Relaxed structures: F-43m VFeSb(110) on P-1 HfZrO4(101) [baddeleyite (-101)]

3 cells of VFeSb(110) on 2 of HfZrO4(101), with [1-1-2] along [10-1]; the film is strained by +4.5% and −4.1% in the plane and −0.2% along its normal. The learned potential PET-MAD placed the film on the substrate, for up to three pairs of terminations. DFT then relaxed up to 6 Å on each side of the interface, with the rest of the substrate held and the rest of the film rigid, and the same atoms of each slab alone.

The interface (33 Fe, 20 Hf, 80 O, 33 Sb, 33 V and 20 Zr atoms), relaxed in r2SCAN+rVV10:
219
Lattice="0.001 6.738 0 -10.3872 0 0 0 0 56" pbc="T T F"
O -7.329 5.844 7.064
O -2.135 5.844 7.064
O -6.52 2.094 7.966
O -1.327 2.094 7.966
Hf -7.571 4.057 7.992
Hf -2.377 4.057 7.992
O -8.968 2.438 8.171
O -3.774 2.438 8.171
Hf -7.829 0.579 8.374
Hf -2.635 0.579 8.374
O -8.725 5.322 9.005
O -3.531 5.322 9.005
O -6.083 4.267 9.234
O -0.889 4.267 9.234
Zr -5.305 2.293 9.668
Zr -0.112 2.293 9.668
O -6.433 0.296 9.878
O -1.24 0.296 9.878
O -9.071 0.764 10.194
O -3.878 0.764 10.194
Zr -10.131 5.556 10.418
Zr -4.938 5.556 10.418
O -9.462 3.598 10.954
O -4.268 3.598 10.954
O -6.862 2.464 11.157
O -1.668 2.464 11.157
Hf -7.533 0.568 11.784
Hf -2.339 0.568 11.784
O -6.511 5.305 11.946
O -1.318 5.305 11.946
O -8.998 5.781 12.211
O -3.805 5.781 12.211
Hf -7.953 3.766 12.316
Hf -2.759 3.766 12.316
O -8.608 1.837 12.958
O -3.414 1.837 12.958
O -6.02 0.728 13.148
O -0.827 0.728 13.148
Zr -5.374 5.521 13.794
Zr -0.18 5.521 13.794
O -6.427 3.54 13.933
O -1.234 3.54 13.933
O -9.076 4.016 14.176
O -3.882 4.016 14.176
Zr -10.129 2.035 14.316
Zr -4.936 2.035 14.316
O -9.484 0.089 14.961
O -4.29 0.089 14.961
O -6.896 5.718 15.152
O -1.702 5.718 15.152
Hf -7.546 3.766 15.764
Hf -2.352 3.766 15.764
O -6.512 1.782 15.911
O -1.318 1.782 15.911
O -9.005 2.268 16.166
O -3.811 2.268 16.166
Hf -7.97 0.285 16.314
Hf -2.777 0.285 16.314
O -8.62 5.07 16.926
O -3.426 5.07 16.926
O -6.033 3.961 17.116
O -0.839 3.961 17.116
Zr -5.387 2.016 17.762
Zr -0.193 2.016 17.762
O -6.441 0.034 17.901
O -1.247 0.034 17.901
O -9.089 0.511 18.144
O -3.895 0.511 18.144
Zr -10.142 5.267 18.284
Zr -4.948 5.267 18.284
O -9.496 3.322 18.929
O -4.302 3.322 18.929
O -6.909 2.213 19.12
O -1.715 2.213 19.12
Hf -7.559 0.261 19.732
Hf -2.366 0.261 19.732
O -6.524 5.015 19.879
O -1.331 5.015 19.879
O -9.017 5.501 20.134
O -3.823 5.501 20.134
Hf -7.983 3.517 20.282
Hf -2.789 3.517 20.282
O -8.633 1.565 20.894
O -3.44 1.565 20.894
O -6.046 0.456 21.085
O -0.852 0.456 21.085
Zr -5.377 5.242 21.719
O -6.42 3.252 21.833
Zr -0.201 5.271 21.764
O -1.292 3.322 21.937
O -9.122 3.748 22.055
Zr -10.16 1.786 22.225
O -3.885 3.745 22.153
Zr -4.954 1.75 22.264
O -9.468 6.6 22.799
O -4.245 6.552 22.904
O -6.892 5.395 23.04
O -1.521 5.433 23.443
Hf -7.567 3.497 23.679
O -6.566 1.537 23.793
Hf -2.4 3.48 23.775
O -1.382 1.484 23.866
O -9.09 2.069 24.055
O -3.894 1.994 24.195
Hf -7.958 6.731 24.188
Hf -2.87 0.019 24.409
O -8.77 4.754 24.683
O -3.538 4.785 24.9
O -6.201 3.616 25.185
O -1.026 3.558 25.317
Zr -0.149 1.7 25.631
O -6.404 6.461 25.569
Zr -5.483 1.636 25.71
O -9.189 0.254 25.767
Zr -10.349 5.228 25.899
O -1.36 0.103 26.183
O -3.984 0.223 26.17
Zr -5.072 5.015 26.229
O -4.457 2.969 26.985
O -9.214 5.026 27.463
V -1.235 0.034 28.328
Fe -3.989 0.042 28.378
Sb -9.866 2.204 28.483
Fe -0.399 4.717 28.545
Sb -6.54 6.626 28.478
V -4.892 2.24 28.6
Sb -2.844 4.583 28.592
Fe -7.247 2.306 28.661
V -8.088 4.411 28.763
Sb -2.957 1.121 30.423
V -8.139 1.143 30.532
Fe -0.468 1.193 30.529
Fe -3.875 3.444 30.492
V -1.232 3.38 30.54
V -4.736 5.689 30.508
Fe -7.35 5.636 30.629
Sb -9.881 5.664 30.628
Sb -6.361 3.384 30.678
Fe -3.884 0.08 32.524
Sb -6.399 0.019 32.603
V -1.268 0.043 32.556
Sb -9.878 2.242 32.568
Fe -7.371 2.28 32.615
V -4.662 2.252 32.586
V -8.17 4.509 32.613
Sb -2.962 4.509 32.562
Fe -0.459 4.523 32.59
V -8.164 1.144 34.602
Sb -2.95 1.127 34.601
Fe -0.445 1.169 34.602
Sb -6.412 3.373 34.601
Fe -3.907 3.415 34.602
V -1.239 3.39 34.602
Sb -9.874 5.619 34.601
V -4.701 5.636 34.602
Fe -7.369 5.661 34.602
Sb -6.412 0.004 36.626
Fe -3.907 0.046 36.626
V -1.24 0.021 36.626
Sb -9.874 2.25 36.626
Fe -7.369 2.292 36.626
V -4.702 2.267 36.626
V -8.164 4.513 36.626
Sb -2.949 4.496 36.626
Fe -0.444 4.538 36.626
Sb -2.95 1.127 38.65
Fe -0.445 1.169 38.65
Sb -6.412 3.373 38.65
Fe -3.907 3.415 38.65
Sb -9.874 5.619 38.65
Fe -7.369 5.661 38.65
V -8.164 1.144 38.65
V -1.239 3.39 38.65
V -4.701 5.636 38.65
Sb -6.412 0.004 40.674
Fe -3.907 0.046 40.674
V -1.24 0.021 40.675
Sb -9.874 2.25 40.674
Fe -7.369 2.292 40.674
V -4.702 2.267 40.675
V -8.164 4.513 40.675
Sb -2.949 4.496 40.674
Fe -0.444 4.538 40.674
V -8.164 1.144 42.699
Sb -2.95 1.127 42.698
Fe -0.445 1.169 42.698
Sb -6.412 3.373 42.698
Fe -3.907 3.415 42.698
V -1.239 3.39 42.699
Sb -9.874 5.619 42.698
V -4.701 5.636 42.699
Fe -7.369 5.661 42.698
Fe -3.93 0.032 44.667
V -4.712 2.241 44.678
Fe -7.392 2.278 44.667
V -8.174 4.487 44.678
Fe -0.467 4.524 44.667
V -1.248 6.734 44.678
Sb -9.898 2.233 44.758
Sb -2.973 4.479 44.758
Sb -6.435 6.725 44.758
Sb -2.947 1.114 46.655
Sb -6.409 3.36 46.655
Sb -9.871 5.606 46.655
Fe -0.472 1.106 46.771
V -8.181 1.153 46.849
Fe -3.935 3.352 46.771
V -1.256 3.399 46.849
Fe -7.397 5.598 46.771
V -4.718 5.645 46.849
V -4.766 2.156 48.55
V -8.228 4.402 48.55
V -1.303 6.648 48.55
Fe -7.399 2.213 48.565
Fe -0.473 4.459 48.565
Fe -3.935 6.705 48.565
Sb -9.957 2.095 48.976
Sb -3.031 4.341 48.976
Sb -6.494 6.587 48.976

The strained slab of F-43m VFeSb(110) alone (33 Fe, 33 Sb and 33 V atoms), relaxed in r2SCAN+rVV10:
99
Lattice="0.001 6.738 0 -10.3872 0 0 0 0 34.56" pbc="T T F"
Sb -9.875 2.118 6.891
Sb -2.95 4.363 6.891
Sb -6.412 6.61 6.891
Fe -3.849 -0.001 7.36
Fe -7.31 2.247 7.36
V -4.636 2.206 7.389
V -8.098 4.452 7.389
Fe -0.385 4.493 7.36
V -1.172 6.697 7.389
Fe -0.379 1.185 9.126
V -8.08 1.271 9.102
Fe -3.841 3.431 9.126
V -1.155 3.517 9.102
Fe -7.303 5.677 9.126
V -4.617 5.763 9.101
Sb -2.841 1.204 9.264
Sb -6.303 3.451 9.265
Sb -9.765 5.696 9.265
Sb -6.361 0.061 11.178
Fe -3.841 0.112 11.241
V -1.167 0.067 11.24
Sb -9.823 2.307 11.178
V -4.629 2.313 11.24
Fe -7.303 2.358 11.241
V -8.091 4.559 11.24
Sb -2.898 4.553 11.178
Fe -0.378 4.604 11.241
V -8.09 1.209 13.235
Sb -2.876 1.191 13.234
Fe -0.371 1.233 13.234
Sb -6.338 3.437 13.234
Fe -3.833 3.479 13.234
V -1.165 3.455 13.235
Sb -9.8 5.683 13.234
Fe -7.295 5.725 13.234
V -4.627 5.701 13.235
Sb -6.338 0.068 15.258
Fe -3.833 0.11 15.258
V -1.166 0.086 15.259
Sb -9.8 2.314 15.258
V -4.628 2.332 15.259
Fe -7.295 2.356 15.258
V -8.09 4.578 15.259
Sb -2.875 4.56 15.258
Fe -0.37 4.602 15.258
V -8.09 1.209 17.283
Sb -2.876 1.191 17.282
Fe -0.371 1.233 17.282
Sb -6.338 3.437 17.282
Fe -3.833 3.479 17.282
V -1.165 3.455 17.283
Sb -9.8 5.683 17.282
Fe -7.295 5.725 17.282
V -4.627 5.701 17.283
Sb -6.338 0.068 19.306
Fe -3.833 0.11 19.306
V -1.166 0.086 19.307
Sb -9.8 2.314 19.306
V -4.628 2.332 19.307
Fe -7.295 2.356 19.306
V -8.09 4.578 19.307
Sb -2.875 4.56 19.306
Fe -0.37 4.602 19.306
V -8.09 1.209 21.331
Sb -2.876 1.191 21.33
Fe -0.371 1.233 21.331
Sb -6.338 3.437 21.33
Fe -3.833 3.479 21.331
V -1.165 3.455 21.331
Sb -9.8 5.683 21.33
Fe -7.295 5.725 21.331
V -4.627 5.701 21.331
Fe -3.856 0.096 23.299
V -1.175 0.06 23.31
Fe -7.318 2.342 23.299
V -4.638 2.306 23.31
V -8.1 4.552 23.31
Fe -0.393 4.588 23.299
Sb -6.362 0.051 23.39
Sb -9.824 2.297 23.39
Sb -2.899 4.543 23.39
Sb -2.873 1.179 25.288
Sb -6.335 3.425 25.288
Sb -9.797 5.671 25.288
Fe -0.399 1.171 25.404
Fe -3.861 3.417 25.404
Fe -7.323 5.662 25.404
V -8.107 1.217 25.481
V -1.182 3.463 25.481
V -4.644 5.709 25.481
Fe -3.862 0.031 27.197
V -4.692 2.22 27.182
Fe -7.325 2.277 27.197
V -8.154 4.466 27.182
Fe -0.4 4.523 27.197
V -1.229 6.712 27.182
Sb -9.883 2.16 27.609
Sb -2.958 4.406 27.609
Sb -6.42 6.652 27.609
